Crystal record: GdNb2Al4 (I4/mmm)

This crystal was derived from YNb2Al4 (I4/mmm; itself a constructed crystal) by replacing Y by Lu, then replacing Lu by Gd.

PBEsol: plane-wave DFT (our DFT code), gave the structure
HSE06: hybrid DFT (our DFT code), at the PBEsol geometry
PET-OMat-S: machine-learned potential, relaxed for itself

Computing times, on virtual CPUs of a shared AMD EPYC server
Method | k-points | One run
PBEsol (our DFT code) | 8×8×8 | 88 s on 1 CPU
r2SCAN (VASP) | 8×8×8 | not given
HSE06 (our DFT code) | 7×7×7 | 2.9 min on 8 CPUs
HISS (our DFT code) | 7×7×7 | 5.3 min on 8 CPUs
PET-OMat-S | n/a | under 1 s on 1 CPU
PBEsol+DMFT (w2dynamics) | 8×8×8 | not given
One run is the wall time to compute the 7-atom cell from scratch, at fixed geometry with those k-points, plus any analysis of its bands, orbitals and charges, which differs between methods. DMFT's k-points and times are for primitive cells, which can have fewer atoms, and one run covers its bands and all the iterations of its loop.

PBEsol: Without U the 4f levels lie too near the Fermi level. HSE06: An open 4f shell can settle in one of several states, which need not be the lowest. HSE06 tends to make a metal's bands too wide and its moments too large, so a GGA is often nearer to measurement. Bulk GdNb2Al4 was computed with parallel spins. At its relaxed geometry under PBEsol, the lower of two antiparallel starts ends within 15 meV per magnetic atom, so the true order is left open.

The crystal is tetragonal (I4/mmm). Its primitive cell in extended XYZ format, in Å:
7
Lattice="3.4449 -3.4449 2.692 -3.4449 3.4449 2.692 -3.4449 -3.4449 -2.692" pbc="T T T"
Al -2.108 -2.108 0
Al -1.337 -1.337 2.692
Al -1.337 1.337 2.692
Al 1.337 -1.337 2.692
Gd 0 0 0
Nb 0 -3.445 1.346
Nb -3.445 0 1.346

Property | PBEsol | HSE06 | PET-OMat-S
Formation energy (eV/atom) | −0.413 | n/a | −0.415
Spin moment per atom (μB) | 1.03 | 1.00 | n/a
Volume per atom (Å³) | 18.26 | n/a | 18.78
Bulk modulus (GPa) | n/a | n/a | 99

It has no band gap in PBEsol. It has none in HSE06 or HISS either. OFR2 in the program VASP has no result, as it failed a test of convergence. Dynamical mean-field theory (PBEsol+DMFT in w2dynamics; U = 3 eV and J = 0.48 eV on Nb d; no 4f states) describes the paramagnet at 600 K. Such results depend on U and J. The paramagnet is a Fermi liquid. It has a mass enhancement of 1.1 and no large unscreened d moment.

At 0 K, PET-OMat-S finds no imaginary vibration in a supercell of 56 atoms.